Relaxed structures from a DFT study of O on As's site at the intrinsic stacking fault on (111) in AlAs (F-43m)

They can include metastable forms and reference structures, such as a clean host or a free molecule. Learned potentials proposed many of the starting structures, and made any amorphous part.

A guest at one site (Al96As95O, charge +1), relaxed in r2SCAN:
192
Lattice="12.0466 -6.9551 0 0 13.9102 0 0 0 26.2534" pbc="T T T"
Al 0.001 6.964 -0.002
As 10.041 -3.465 2.449
As 8.027 0.009 2.443
As 2.006 3.49 2.449
As 4.02 6.964 2.443
As 6.035 -3.475 2.456
As 0 0.009 2.456
As 4.008 0.007 2.459
As 6.013 3.481 2.456
As 10.039 3.49 2.462
As 0 6.987 2.466
As 8.039 6.962 2.459
As 2.009 10.445 2.462
Al 8.045 -4.632 3.283
Al 6.022 -1.151 3.263
Al 2.001 -1.148 3.286
Al 10.039 -1.142 3.259
Al 0.001 2.329 3.268
Al 4.003 2.323 3.284
Al 8.026 2.327 3.265
Al 2.009 5.813 3.259
Al 6.026 5.804 3.263
Al 10.046 5.807 3.286
Al 0 9.308 3.308
Al 4.021 9.282 3.265
As 6.02 -1.144 5.725
As 10.038 -1.13 5.719
As 0 2.341 5.737
As 8.024 2.333 5.729
As 2.01 5.825 5.719
As 6.027 5.811 5.725
As 4.023 9.288 5.729
As 8.056 -4.628 5.757
As 2.003 -1.137 5.762
As 3.992 2.327 5.757
As 10.045 5.818 5.762
As 0 9.345 5.793
Al 4.017 -2.306 6.545
Al 8.034 -2.296 6.534
Al 6.014 1.173 6.544
Al 10.038 1.186 6.544
Al 8.03 4.649 6.545
Al 0 4.669 6.525
Al 4.014 4.659 6.534
Al 2.009 8.141 6.544
Al 6.033 8.129 6.544
Al 10.07 -5.783 6.593
Al 1.977 1.172 6.593
Al 0 11.674 6.661
As 4.011 -2.306 9.007
As 8.023 -2.279 8.992
As 6.008 1.177 9.008
As 10.038 1.189 9.007
As 8.036 4.649 9.007
As 0 4.675 8.979
As 4.025 4.676 8.992
As 2.009 8.144 9.007
As 6.039 8.132 9.008
As 10.069 -5.763 9.088
As 1.979 1.192 9.088
As 0 11.77 9.192
Al 6.029 -3.459 9.817
Al 10.034 -3.415 9.809
Al 4.005 0.009 9.832
Al 8.02 0.029 9.825
Al 2.013 3.54 9.809
Al 6.019 3.497 9.817
Al 10.06 3.508 9.812
Al 0 6.983 9.814
Al 4.027 6.984 9.825
Al 8.042 6.964 9.831
Al 1.988 10.463 9.812
Al 0 0.209 10.202
O 0 0.589 12.092
As 10.07 -3.46 12.267
As 3.833 0.003 12.287
As 7.959 -0.027 12.294
As 9.984 3.439 12.285
As 1.978 3.495 12.267
As 6.03 3.471 12.284
As 4.088 6.928 12.294
As 0 6.99 12.285
As 8.214 6.958 12.287
As 2.063 10.394 12.285
As 6.017 10.426 12.284
Al 10.384 -5.813 12.899
Al 1.663 1.143 12.899
Al 8.027 -2.354 13.121
Al 4.026 -2.305 13.146
Al 9.986 1.101 13.132
Al 5.922 1.151 13.113
Al 4.02 4.601 13.121
Al 8.021 4.65 13.146
Al 0 4.681 13.1
Al 2.061 8.056 13.132
Al 6.125 8.106 13.113
Al 0 11.026 13.32
As 1.931 1.113 15.416
As 10.116 8.068 15.416
As 8.042 -2.359 15.579
As 6 1.129 15.571
As 10.026 1.123 15.591
As 0 4.634 15.559
As 4.006 4.596 15.579
As 8.024 4.609 15.595
As 2.022 8.078 15.591
As 6.047 8.084 15.571
As 4.023 11.564 15.595
As 0 11.545 15.656
Al 10.066 -3.531 16.348
Al 3.964 -0.01 16.344
Al 1.982 3.424 16.348
Al 8.084 6.946 16.344
Al 0.001 0.006 16.41
Al 8.011 -0.04 16.402
Al 6.01 3.444 16.408
Al 10.003 3.427 16.438
Al 0.001 6.933 16.414
Al 4.037 6.915 16.402
Al 2.045 10.382 16.438
Al 6.038 10.399 16.408
As 10.045 -3.515 18.816
As 3.992 -0.008 18.814
As 2.003 3.44 18.816
As 8.056 6.947 18.814
As 8.022 -0.026 18.855
As 10.035 3.449 18.882
As 6.024 3.454 18.86
As 0 6.931 18.863
As 4.025 6.929 18.855
As 2.013 10.404 18.882
As 6.024 10.41 18.86
As 0 13.88 18.857
Al 6.002 -1.174 19.661
Al 10.035 -1.195 19.663
Al 0.001 2.297 19.673
Al 4.007 2.299 19.67
Al 8.022 2.289 19.692
Al 2.012 5.76 19.663
Al 6.045 5.782 19.661
Al 10.034 5.777 19.683
Al 0 9.245 19.695
Al 4.025 9.244 19.692
Al 8.04 9.254 19.67
Al 2.013 12.732 19.683
As 6.013 -1.169 22.124
As 10.038 -1.177 22.125
As 0 2.307 22.133
As 4.012 2.307 22.129
As 8.028 2.303 22.147
As 2.01 5.778 22.125
As 6.035 5.786 22.124
As 10.039 5.785 22.141
As 0 9.259 22.149
As 4.02 9.258 22.147
As 8.036 9.262 22.129
As 2.008 12.74 22.141
Al 8.026 -2.328 22.948
Al 4.022 4.627 22.948
Al 6.016 1.146 22.96
Al 10.038 1.142 22.961
Al 2.007 1.15 22.96
Al 0.001 4.627 22.959
Al 8.032 4.625 22.966
Al 2.01 8.097 22.961
Al 6.032 8.101 22.96
Al 10.04 8.105 22.96
Al 0.001 11.581 22.964
Al 4.015 11.58 22.966
As 10.041 -5.796 25.421
As 8.03 -2.319 25.411
As 2.006 1.159 25.421
As 6.017 1.156 25.421
As 10.038 1.158 25.422
As 0 4.643 25.423
As 4.017 4.636 25.411
As 8.03 4.633 25.428
As 2.01 8.113 25.422
As 6.031 8.111 25.421
As 0 11.591 25.425
As 4.017 11.588 25.428
Al 6.029 -3.481 26.244
Al 10.039 -3.475 26.238
Al 0.001 0 26.244
Al 4.011 -0.001 26.247
Al 8.028 -0.001 26.235
Al 2.009 3.48 26.238
Al 6.018 3.474 26.244
Al 10.04 3.477 26.248
Al 4.02 6.954 26.235
Al 8.037 6.954 26.247
Al 2.007 10.432 26.248

A guest at one site (Al96As95O, charge +1), relaxed in r2SCAN:
192
Lattice="12.0466 -6.9551 0 0 13.9102 0 0 0 26.2534" pbc="T T T"
Al 10.027 -3.494 0.003
Al 12.002 0.067 -0.001
Al 6.035 3.461 0.003
Al 4.061 7.022 -0.001
Al 2.008 4.039 0.179
As 0.09 0.06 2.288
As 3.926 0.06 2.288
As 6.011 -3.443 2.434
As 10.028 -3.449 2.447
As 8.01 0.036 2.431
As 6.034 3.506 2.448
As 10.051 3.512 2.434
As 8.053 6.991 2.431
As 2.008 10.458 2.437
As 12.033 0.033 2.451
As 2.008 3.516 2.504
As 4.03 6.989 2.451
Al 12.022 -4.629 3.247
Al 5.966 -1.103 3.184
Al 4.041 2.326 3.247
Al 10.097 5.853 3.184
Al 8.019 -4.605 3.267
Al 2.008 -1.127 3.256
Al 10.018 -1.128 3.265
Al 8.044 2.35 3.267
Al 6.045 5.827 3.265
Al 2.008 5.874 3.299
Al 0.004 9.31 3.274
Al 4.012 9.31 3.274
As 8.026 -4.613 5.719
As 2.008 -1.138 5.71
As 5.994 -1.121 5.661
As 10.029 -1.136 5.717
As 0.003 2.333 5.702
As 4.013 2.333 5.702
As 8.037 2.342 5.719
As 2.008 5.821 5.742
As 6.034 5.819 5.717
As 10.068 5.834 5.661
As -0.001 9.295 5.727
As 4.016 9.295 5.727
Al 10.039 -5.776 6.533
Al 4.015 -2.293 6.537
Al 8.005 -2.287 6.516
Al 12.036 -2.303 6.535
Al 2.008 1.174 6.538
Al 6.024 1.179 6.533
Al 10.039 1.18 6.549
Al 4.026 4.652 6.535
Al 8.058 4.668 6.516
Al 6.023 8.135 6.549
Al 0.001 11.617 6.537
Al 2.008 8.145 6.557
As 10.039 -5.785 8.991
As 4.016 -2.304 8.995
As 8.02 -2.302 8.98
As 12.044 -2.31 8.993
As 2.008 1.17 8.995
As 6.024 1.17 8.991
As 10.038 1.17 9.005
As 4.018 4.645 8.993
As 8.042 4.653 8.98
As 2.008 8.126 9.01
As 6.024 8.125 9.005
As -0.001 11.607 8.995
Al 6.022 -3.465 9.829
Al 10.031 -3.466 9.815
Al -0.001 0.012 9.827
Al 4.017 0.012 9.827
Al 8.028 0.008 9.828
Al 2.008 3.487 9.824
Al 6.032 3.49 9.815
Al 10.04 3.49 9.829
Al -0.001 6.962 9.83
Al 4.017 6.962 9.83
Al 8.034 6.963 9.828
Al 2.008 10.448 9.828
As 6.025 -3.476 12.298
As 10.037 -3.479 12.286
As 0 0.001 12.295
As 4.016 0.001 12.295
As 8.029 -0.005 12.297
As 2.008 3.476 12.292
As 6.025 3.476 12.286
As 10.037 3.48 12.298
As 0 6.951 12.297
As 4.015 6.951 12.297
As 8.033 6.95 12.297
As 2.008 10.436 12.296
Al 10.039 -5.796 13.122
Al 4.016 -2.318 13.125
Al 8.037 -2.324 13.13
Al 2.008 1.158 13.121
Al 6.023 1.159 13.122
Al 10.038 1.157 13.117
Al -0.001 4.63 13.122
Al 4.017 4.63 13.122
Al 8.026 4.631 13.13
Al 2.008 8.115 13.12
Al 6.025 8.112 13.117
Al -0.001 11.593 13.125
As 8.048 -2.34 15.605
As 2.008 1.145 15.593
As 6.023 1.144 15.595
As 10.038 1.147 15.586
As 0.004 4.618 15.595
As 4.012 4.618 15.595
As 8.014 4.615 15.605
As 12.044 4.628 15.597
As 2.008 8.109 15.591
As 6.024 8.102 15.586
As 10.039 8.099 15.595
As 4.018 11.583 15.597
Al 10.057 -3.503 16.438
Al 4.015 -0.009 16.416
Al 8.035 -0.017 16.406
Al 2.008 3.457 16.419
Al 6.006 3.452 16.438
Al 10.034 3.464 16.405
Al 0.001 6.941 16.397
Al 4.016 6.941 16.397
Al 8.028 6.938 16.406
Al 2.008 10.427 16.415
Al 6.029 10.419 16.405
Al 0.001 13.901 16.416
As 10.077 -3.524 18.917
As 4.015 -0.022 18.886
As 8.036 -0.028 18.869
As 2.008 3.449 18.893
As 5.985 3.431 18.917
As 10.03 3.454 18.868
As -0.001 6.932 18.859
As 4.017 6.932 18.859
As 8.027 6.928 18.869
As 2.008 10.422 18.885
As 6.032 10.41 18.868
As 0 13.888 18.886
Al 6.028 -1.184 19.686
Al 10.045 -1.188 19.683
Al 8.023 2.291 19.685
Al 12.042 2.294 19.672
Al 2.008 5.778 19.671
Al 6.018 5.767 19.683
Al 10.034 5.771 19.686
Al 4.02 9.249 19.672
Al 8.039 9.246 19.685
Al 2.008 12.745 19.705
Al 0.046 2.267 19.77
Al 3.97 2.267 19.77
As 6.02 -1.179 22.148
As 10.046 -1.197 22.148
As 8.024 2.29 22.147
As 12.038 2.275 22.133
As 2.008 5.781 22.135
As 6.016 5.758 22.148
As 10.042 5.776 22.148
As 4.025 9.23 22.133
As 8.039 9.245 22.147
As 2.008 12.715 22.183
As 0.092 2.233 22.287
As 3.924 2.233 22.287
Al 0.019 4.605 22.939
Al 3.997 4.604 22.939
Al 12.043 4.585 22.943
Al 4.02 11.54 22.943
Al 8.027 -2.344 22.952
Al 6.014 1.144 22.968
Al 10.031 1.128 22.957
Al 8.035 4.611 22.952
Al 2.008 8.097 22.953
Al 6.032 8.083 22.957
Al 10.049 8.099 22.968
Al 2.008 0.976 23.33
O 2.008 0.609 25.229
As 10.21 -5.807 25.417
As 8.036 -2.308 25.413
As 11.996 -2.273 25.407
As 5.853 1.149 25.417
As 9.976 1.19 25.417
As 8.026 4.647 25.413
As 4.067 4.682 25.407
As 2.008 8.101 25.416
As 6.087 8.145 25.417
As 0.032 11.6 25.396
As 3.984 11.6 25.396
Al 0.348 0.041 26.037
Al 3.668 0.041 26.037
Al 6.02 -3.437 26.238
Al 7.94 0.015 26.235
Al 10.043 3.519 26.238
Al 8.123 6.97 26.235
Al 2.008 10.413 26.231

A guest at one site (Al96As95O, charge +1), relaxed in r2SCAN:
192
Lattice="12.0466 -6.9551 0 0 13.9102 0 0 0 26.2534" pbc="T T T"
As 6.023 -3.477 2.438
As 10.037 -3.474 2.439
As 0 0 2.438
As 4.021 -0.001 2.439
As 8.031 0 2.435
As 2.01 3.481 2.439
As 6.025 3.478 2.438
As 10.037 3.473 2.439
As 0 6.954 2.438
As 4.016 6.955 2.435
As 8.027 6.954 2.439
As 2.011 10.428 2.439
Al 8.029 -4.636 3.247
Al 2.011 -1.161 3.241
Al 0 2.321 3.241
Al 4.018 2.319 3.247
Al 10.036 5.794 3.241
Al 0 9.271 3.247
Al 6.028 -1.16 3.255
Al 10.038 -1.155 3.255
Al 8.028 2.314 3.255
Al 2.01 5.8 3.255
Al 6.019 5.795 3.255
Al 4.019 9.27 3.255
As 8.017 -4.629 5.715
As 2.015 -1.164 5.709
As 6.032 -1.163 5.722
As 10.038 -1.151 5.722
As 0 2.326 5.709
As 4.03 2.326 5.715
As 8.025 2.313 5.722
As 2.009 5.804 5.722
As 6.016 5.792 5.722
As 10.032 5.791 5.709
As 0 9.257 5.715
As 4.023 9.268 5.722
Al 10.027 -5.789 6.482
Al 4.027 -2.325 6.527
Al 8.041 -2.315 6.549
Al 6.022 1.149 6.549
Al 2.021 1.166 6.482
Al 10.032 1.165 6.549
Al 0 4.649 6.527
Al 4.007 4.64 6.549
Al 8.021 4.63 6.527
Al 2.016 8.12 6.549
Al 6.025 8.104 6.549
Al 0.001 11.577 6.482
As 9.993 -5.77 8.976
As 4.038 -2.331 8.989
As 8.05 -2.322 9.016
As 6.012 1.144 9.016
As 2.054 1.185 8.976
As 10.032 1.176 9.016
As 3.997 4.633 9.016
As 8.01 4.624 8.989
As 0 4.662 8.989
As 2.015 8.132 9.016
As 6.036 8.099 9.016
As 0 11.539 8.976
Al 0 0 9.266
Al 6.045 -3.49 9.832
Al 10.072 -3.455 9.849
Al 4.02 -0.04 9.849
Al 8.032 0 9.847
Al 1.976 3.5 9.849
Al 6.003 3.465 9.832
Al 10.004 3.494 9.849
Al 8.028 6.915 9.849
Al 0.001 6.979 9.832
Al 4.016 6.955 9.847
Al 2.044 10.449 9.849
As 10.126 -3.624 12.309
As 6.041 -3.488 12.291
As 3.846 -0.002 12.309
As 8.032 0 12.313
As 1.921 3.331 12.309
As 6.006 3.467 12.291
As 10.122 3.626 12.309
As 0 6.976 12.291
As 4.016 6.955 12.313
As 8.202 6.953 12.309
As 1.925 10.581 12.309
O 0 0 12.855
Al 8.088 -2.377 13.117
Al 4.023 -2.322 13.112
Al 5.945 1.139 13.117
Al 10.061 1.237 13.117
Al 0 4.644 13.112
Al 3.959 4.578 13.117
Al 8.025 4.633 13.112
Al 6.103 8.094 13.117
Al 1.986 8.193 13.117
Al 10.388 -5.997 13.154
Al 1.659 0.958 13.154
Al 0 11.995 13.154
As 10.084 -5.822 15.59
As 4.03 -2.327 15.574
As 8.05 -2.329 15.575
As 1.963 1.133 15.59
As 6.006 1.149 15.575
As 10.039 1.18 15.575
As 3.998 4.626 15.575
As 8.017 4.628 15.574
As 0.001 4.653 15.574
As 2.008 8.135 15.575
As 6.042 8.104 15.575
As 0.001 11.644 15.59
Al 6.038 -3.486 16.397
Al 10.057 -3.484 16.394
Al 4.002 -0.013 16.394
Al 8.032 0 16.383
Al 1.99 3.471 16.393
Al 6.009 3.469 16.397
Al 10.036 3.496 16.393
Al 8.046 6.943 16.394
Al 0.001 6.972 16.397
Al 4.016 6.955 16.383
Al 2.012 10.451 16.393
Al 0.001 0 16.52
As 8.032 0 18.841
As 4.016 6.955 18.841
As 6.027 -3.48 18.851
As 10.043 -3.483 18.851
As 0.001 0 18.944
As 4.009 -0.001 18.851
As 2.005 3.472 18.851
As 6.021 3.475 18.851
As 10.042 3.483 18.851
As 0.001 6.958 18.851
As 8.038 6.955 18.851
As 2.005 10.438 18.851
Al 8.034 -4.638 19.675
Al 2.02 -1.166 19.702
Al 6.024 -1.159 19.666
Al 10.039 -1.16 19.666
Al 0.001 2.331 19.702
Al 4.014 2.317 19.675
Al 8.033 2.318 19.666
Al 2.009 5.795 19.666
Al 6.024 5.797 19.666
Al 10.028 5.789 19.702
Al 0.001 9.276 19.675
Al 4.015 9.273 19.666
As 8.032 -4.638 22.132
As 6.024 -1.16 22.126
As 10.039 -1.159 22.126
As 4.015 2.318 22.132
As 8.031 2.318 22.126
As 2.008 5.796 22.126
As 6.024 5.795 22.126
As 0 9.274 22.132
As 4.016 9.273 22.126
As 2.014 -1.163 22.154
As 0 2.324 22.154
As 10.034 5.792 22.154
Al 8.032 -2.318 22.947
Al 6.025 1.158 22.947
Al 10.038 1.159 22.947
Al 4.016 4.637 22.947
Al 2.009 8.114 22.947
Al 6.023 8.113 22.947
Al 10.037 -5.795 22.959
Al 4.023 -2.323 22.956
Al 2.011 1.16 22.959
Al 0.001 4.644 22.956
Al 8.025 4.633 22.956
Al 0.001 11.589 22.959
As 10.037 -5.795 25.419
As 4.019 -2.321 25.416
As 8.031 -2.318 25.409
As 2.01 1.16 25.419
As 6.024 1.159 25.409
As 10.039 1.158 25.409
As 0 4.64 25.416
As 4.016 4.637 25.409
As 8.028 4.634 25.416
As 2.009 8.113 25.409
As 6.023 8.114 25.409
As 0 11.589 25.419
Al 6.026 -3.479 26.228
Al 10.038 -3.475 26.228
Al 0.001 0 26.228
Al 4.019 -0.001 26.228
Al 8.032 0 26.225
Al 2.009 3.48 26.228
Al 6.022 3.476 26.228
Al 10.037 3.475 26.228
Al 0.001 6.957 26.228
Al 4.016 6.955 26.225
Al 8.028 6.954 26.228
Al 2.01 10.43 26.228

A guest at one site (Al96As95O, charge +1), relaxed in r2SCAN:
192
Lattice="12.0466 -6.9551 0 0 13.9102 0 0 0 26.2534" pbc="T T T"
As 8.025 -0.011 2.441
As 10.027 3.47 2.448
As 8.022 6.944 2.448
As 4.006 6.951 2.441
As 10.037 -3.491 2.458
As 4.005 -0.01 2.461
As 12.039 0.005 2.454
As 1.997 3.469 2.461
As 5.996 3.459 2.464
As 12.039 6.948 2.454
As 1.998 10.433 2.458
As 6.026 10.419 2.454
Al 12.041 -4.651 3.285
Al 6.019 -1.171 3.264
Al 10.033 -1.168 3.261
Al 3.986 2.298 3.307
Al 8.017 2.307 3.257
Al 12.036 2.324 3.282
Al 1.998 5.793 3.264
Al 6.009 5.785 3.257
Al 10.03 5.788 3.266
Al 4.008 9.269 3.261
Al 8.033 9.257 3.282
Al 1.995 12.749 3.285
As 6.015 -1.176 5.727
As 10.028 -1.173 5.724
As 8.007 2.3 5.718
As 1.992 5.792 5.727
As 5.997 5.78 5.718
As 10.019 5.782 5.735
As 4.001 9.266 5.724
As 12.03 -4.656 5.76
As 3.954 2.28 5.792
As 12.027 2.332 5.756
As 8.036 9.245 5.756
As 1.986 12.742 5.76
Al 8.024 -2.336 6.543
Al 12.035 -2.326 6.543
Al 6.001 1.142 6.543
Al 10.018 1.147 6.532
Al 3.992 4.621 6.543
Al 8.003 4.618 6.523
Al 1.991 8.112 6.543
Al 6.005 8.098 6.532
Al 4.005 11.581 6.543
Al 12.02 4.654 6.592
Al 10.043 8.079 6.591
Al 1.937 1.115 6.66
As 8.023 -2.343 9.006
As 12.038 -2.331 9.006
As 5.998 1.14 9.006
As 10.01 1.129 8.991
As 3.989 4.62 9.006
As 7.998 4.615 8.978
As 1.985 8.116 9.006
As 5.985 8.1 8.991
As 4.002 11.587 9.006
As 12.004 4.643 9.086
As 10.025 8.07 9.086
As 1.853 1.067 9.191
Al 10.037 -3.494 9.83
Al 3.979 0 9.811
Al 8.012 -0.027 9.824
Al 12.028 -0.008 9.816
Al 1.992 3.441 9.811
Al 9.988 3.439 9.807
Al 6 3.461 9.812
Al 3.985 6.947 9.824
Al 7.974 6.926 9.807
Al 1.995 10.435 9.83
Al 6.009 10.416 9.816
Al 11.865 6.847 10.2
O 11.537 6.658 12.09
As 10.127 -3.64 12.286
As 6.026 -3.472 12.282
As 8.091 -0.052 12.292
As 4.076 -0.031 12.284
As 2.014 3.541 12.284
As 5.993 3.457 12.283
As 10.008 3.492 12.265
As 8.031 6.917 12.265
As 0.009 6.95 12.282
As 4.003 7.028 12.293
As 1.914 10.587 12.286
Al 11.888 4.941 12.897
Al 10.225 7.821 12.897
Al 8.089 -2.405 13.111
Al 12.03 -2.319 13.144
Al 6.1 1.139 13.13
Al 10.072 1.171 13.12
Al 7.992 4.612 13.098
Al 4.039 4.709 13.13
Al 6.052 8.133 13.12
Al 1.964 8.203 13.111
Al 4.009 11.574 13.144
Al 2.497 1.439 13.319
As 10.118 -5.842 15.414
As 0.002 11.679 15.414
As 4.044 -2.314 15.593
As 8.069 -2.326 15.569
As 6.062 1.163 15.589
As 10.07 1.186 15.577
As 8.033 4.635 15.558
As 0.021 4.654 15.593
As 4.041 4.664 15.589
As 2.022 8.147 15.569
As 6.064 8.123 15.577
As 2.048 1.18 15.654
Al 10.074 -3.521 16.342
Al 10.072 3.525 16.346
Al 8.091 6.956 16.346
Al 1.99 10.48 16.342
Al 6.059 -3.476 16.406
Al 4.078 -0.009 16.436
Al 8.077 -0.001 16.4
Al 2.034 3.532 16.436
Al 6.043 3.486 16.412
Al 12.042 6.95 16.407
Al 0.022 6.981 16.406
Al 4.04 6.99 16.4
As 10.058 -3.498 18.812
As 10.069 3.498 18.814
As 8.067 6.966 18.814
As 2.003 10.455 18.812
As 6.044 -3.469 18.858
As 0.026 0.012 18.855
As 4.043 0.007 18.88
As 8.058 0.002 18.853
As 2.03 3.493 18.88
As 6.045 3.487 18.861
As 0.02 6.964 18.858
As 4.034 6.973 18.853
Al 8.052 -4.638 19.668
Al 2.027 -1.157 19.681
Al 6.054 -1.155 19.69
Al 10.062 -1.173 19.659
Al 0.014 2.33 19.681
Al 4.041 2.33 19.693
Al 8.064 2.33 19.661
Al 2.029 5.816 19.69
Al 6.052 5.814 19.661
Al 10.058 5.804 19.671
Al 0.013 9.288 19.668
Al 4.018 9.296 19.659
As 8.044 -4.637 22.127
As 2.018 -1.157 22.139
As 6.039 -1.158 22.146
As 10.053 -1.167 22.122
As 0.01 2.321 22.139
As 4.028 2.323 22.147
As 8.047 2.323 22.123
As 2.02 5.804 22.146
As 6.038 5.803 22.123
As 10.049 5.798 22.131
As 0.008 9.28 22.127
As 4.019 9.285 22.122
Al 10.05 1.156 22.946
Al 6.029 8.121 22.946
Al 10.047 -5.795 22.958
Al 4.026 -2.315 22.964
Al 8.047 -2.322 22.958
Al 2.017 1.162 22.962
Al 6.04 1.163 22.959
Al 0.011 4.639 22.964
Al 4.03 4.644 22.959
Al 8.04 4.638 22.957
Al 2.015 8.125 22.958
Al 0.007 11.594 22.959
As 4.019 -2.321 25.427
As 8.038 -2.326 25.419
As 2.009 1.157 25.423
As 6.026 1.156 25.421
As 10.041 1.155 25.41
As 0.003 4.636 25.427
As 4.017 4.636 25.421
As 8.026 4.631 25.421
As 2.008 8.119 25.419
As 6.024 8.113 25.41
As 10.04 8.11 25.419
As -0.001 11.591 25.419
Al 10.043 -3.485 26.245
Al 4.016 -0.002 26.246
Al 8.034 -0.006 26.234
Al 2.009 3.474 26.246
Al 6.016 3.47 26.249
Al 10.037 3.473 26.236
Al 0 6.958 26.242
Al 4.015 6.956 26.234
Al 8.029 6.951 26.236
Al 2.007 10.435 26.245
Al 6.029 10.427 26.242
Al 0 13.907 26.242

A guest at one site (Al96As95O, charge +1), relaxed in r2SCAN:
192
Lattice="12.0466 -6.9551 0 0 13.9102 0 0 0 26.2534" pbc="T T T"
Al 6.034 -3.484 -0.001
As 8.044 -0.003 2.445
As 4.024 6.945 2.445
As 6.054 -3.495 2.468
As 10.052 -3.485 2.464
As 0.011 -0.006 2.458
As 4.028 -0.01 2.451
As 2.012 3.466 2.461
As 6.023 3.465 2.458
As 10.051 3.479 2.461
As 8.044 6.947 2.464
As 0.011 6.961 2.458
As 2.022 10.427 2.451
Al 8.064 -4.656 3.31
Al 2.019 -1.166 3.27
Al 6.041 -1.169 3.261
Al 10.052 -1.161 3.267
Al 0.009 2.305 3.288
Al 4.016 2.303 3.285
Al 8.042 2.315 3.265
Al 2.016 5.789 3.265
Al 6.031 5.786 3.267
Al 10.055 5.795 3.288
Al 0.014 9.281 3.285
Al 4.033 9.263 3.261
As 2.03 -1.172 5.739
As 6.052 -1.174 5.721
As 10.058 -1.162 5.731
As 8.049 2.312 5.727
As 2.022 5.784 5.727
As 6.035 5.781 5.731
As 4.043 9.256 5.721
As 8.096 -4.674 5.795
As 0.019 2.301 5.764
As 4.014 2.291 5.759
As 10.064 5.788 5.764
As 0.022 9.289 5.759
Al 4.046 -2.336 6.527
Al 8.058 -2.333 6.546
Al 6.045 1.144 6.535
Al 10.059 1.158 6.546
Al 0.015 4.63 6.547
Al 4.026 4.62 6.546
Al 8.044 4.627 6.547
Al 2.031 8.103 6.535
Al 6.049 8.098 6.546
Al 2.006 1.125 6.595
Al 0.029 11.61 6.595
Al 10.113 -5.839 6.663
As 4.052 -2.339 8.981
As 8.06 -2.334 9.009
As 6.064 1.145 8.994
As 10.065 1.162 9.01
As 0.011 4.625 9.009
As 4.026 4.613 9.01
As 8.047 4.633 9.009
As 2.04 8.086 8.994
As 6.051 8.097 9.009
As 2.024 1.116 9.09
As 0.045 11.6 9.09
As 10.196 -5.887 9.194
Al 6.05 -3.493 9.816
Al 10.058 -3.512 9.814
Al 4.075 -0.028 9.811
Al 8.065 -0.006 9.827
Al 2.013 3.462 9.833
Al 6.04 3.462 9.819
Al 10.055 3.481 9.833
Al 0.022 6.948 9.819
Al 4.038 6.929 9.827
Al 8.07 6.956 9.814
Al 2.062 10.396 9.811
Al 0.183 -0.106 10.204
O 0.512 -0.296 12.094
As 6.057 -3.497 12.287
As 10.036 -3.412 12.287
As 4.018 -0.037 12.269
As 12.041 -0.004 12.286
As 8.047 0.074 12.296
As 1.922 3.316 12.289
As 6.023 3.484 12.286
As 10.136 3.632 12.289
As 3.959 6.904 12.296
As 7.973 6.925 12.287
As 2.041 10.449 12.269
Al 1.823 0.867 12.901
Al 0.16 11.897 12.901
Al 4.057 -2.342 13.102
Al 8.01 -2.245 13.134
Al 5.997 1.179 13.123
Al 10.086 1.249 13.114
Al 0.019 4.638 13.148
Al 3.961 4.551 13.114
Al 8.04 4.619 13.148
Al 1.978 8.127 13.123
Al 5.95 8.095 13.134
Al 9.551 -5.515 13.321
As 1.932 1.114 15.417
As 0.001 11.68 15.418
As 4.016 -2.319 15.561
As 8.009 -2.29 15.592
As 12.029 -2.3 15.597
As 5.986 1.169 15.58
As 10.028 1.193 15.573
As 3.981 4.63 15.573
As 8.006 4.643 15.597
As 1.98 8.142 15.58
As 5.988 8.119 15.592
As 10.002 -5.774 15.657
Al 3.959 0.002 16.35
Al 1.976 3.435 16.346
Al 10.06 3.526 16.346
Al 1.978 10.481 16.35
Al 6.007 -3.468 16.416
Al 10.016 -3.422 16.439
Al 0.008 -0.004 16.411
Al 8.01 0.037 16.403
Al 12.028 0.027 16.41
Al 5.99 3.481 16.41
Al 7.972 6.947 16.439
Al 3.973 6.955 16.403
As 3.983 0.012 18.818
As 1.992 3.459 18.815
As 10.047 3.501 18.815
As 1.981 10.455 18.818
As 12.023 -6.942 18.858
As 6.005 -3.467 18.864
As 10.019 -3.461 18.884
As 8.016 0.019 18.857
As 12.029 0.01 18.862
As 6.006 3.487 18.862
As 3.991 6.959 18.857
As 8.007 6.964 18.884
Al 8.009 -4.624 19.697
Al 12.036 -4.624 19.685
Al 1.992 -1.15 19.674
Al 5.997 -1.139 19.664
Al 10.021 -1.138 19.694
Al 3.998 2.319 19.672
Al 8.032 2.342 19.662
Al 12.037 2.334 19.672
Al 1.988 5.783 19.662
Al 5.996 5.801 19.694
Al 10.023 5.799 19.685
Al 3.986 9.286 19.664
As 12.04 -4.633 22.142
As 2.001 -1.155 22.134
As 6.012 -1.151 22.127
As 10.03 -1.15 22.149
As 4.006 2.319 22.131
As 8.031 2.331 22.126
As 12.041 2.326 22.131
As 1.997 5.79 22.126
As 6.011 5.799 22.149
As 10.032 5.8 22.142
As 4.002 9.279 22.127
As 8.021 -4.631 22.15
Al 6.021 1.167 22.95
Al 2 8.112 22.95
Al 10.032 -5.792 22.965
Al 4.01 -2.315 22.96
Al 8.02 -2.31 22.962
Al 12.039 -2.315 22.968
Al 2.002 1.161 22.962
Al 10.035 1.171 22.961
Al 4.003 4.634 22.961
Al 8.024 4.642 22.968
Al 12.042 4.641 22.962
Al 6.01 8.12 22.962
As 10.041 -5.797 25.427
As 4.024 -2.323 25.425
As 8.033 -2.318 25.424
As 2.009 1.156 25.423
As 6.026 1.159 25.413
As 10.042 1.165 25.422
As 0 4.638 25.43
As 4.012 4.631 25.422
As 8.03 4.636 25.43
As 2.009 8.112 25.413
As 6.024 8.112 25.424
As 0.004 11.592 25.423
Al 10.041 -3.48 26.25
Al 0.003 -0.002 26.246
Al 4.021 -0.002 26.24
Al 8.035 0.002 26.237
Al 2.007 3.472 26.249
Al 6.021 3.473 26.245
Al 10.043 3.481 26.249
Al 0.003 6.96 26.245
Al 4.016 6.951 26.237
Al 8.034 6.955 26.25
Al 2.012 10.43 26.24
